Relaxed crystal structures

LiMn2Al8 (P21/c), relaxed in r2SCAN:
{"group": "P2_1/c", "cell": {"a": 6.71, "b": 6.074, "c": 9.065, "beta": 111.08}, "sites": [["Li", "2a", 0, 0, 0], ["Mn", "4e", 0.3149, 0.6098, 0.399], ["Al", "4e", 0.4335, 0.9349, 0.2243], ["Al", "4e", -0.0073, 0.3641, 0.2304], ["Al", "4e", 0.3463, 0.3105, 0.9507], ["Al", "4e", 0.1876, 0.6141, 0.0836]]}

LiNi2Al8 (P21/c), relaxed in r2SCAN:
{"group": "P2_1/c", "cell": {"a": 6.18, "b": 6.197, "c": 8.526, "beta": 97.35}, "sites": [["Li", "2a", 0, 0, 0], ["Ni", "4e", 0.2714, 0.6253, 0.3264], ["Al", "4e", 0.4015, 0.974, 0.2663], ["Al", "4e", 0.0845, 0.2943, 0.226], ["Al", "4e", 0.3805, 0.1916, 0.9943], ["Al", "4e", 0.2176, 0.6179, 0.0399]]}

FeCoAl4 (P4/mmm), relaxed in r2SCAN:
{"group": "P4/mmm", "cell": {"a": 3.017, "c": 8.354}, "sites": [["Co", "1a", 0, 0, 0], ["Fe", "1d", 0.5, 0.5, 0.5], ["Al", "2g", 0, 0, 0.3481], ["Al", "2h", 0.5, 0.5, 0.1559]]}

Mg3FeAl3Ge2 (P-62m), relaxed in r2SCAN:
{"group": "P-62m", "cell": {"a": 7.204, "c": 3.345}, "sites": [["Mg", "3f", 0.3798, 0, 0], ["Fe", "1a", 0, 0, 0], ["Al", "3g", 0.7571, 0, 0.5], ["Ge", "2d", "1/3", "2/3", 0.5]]}
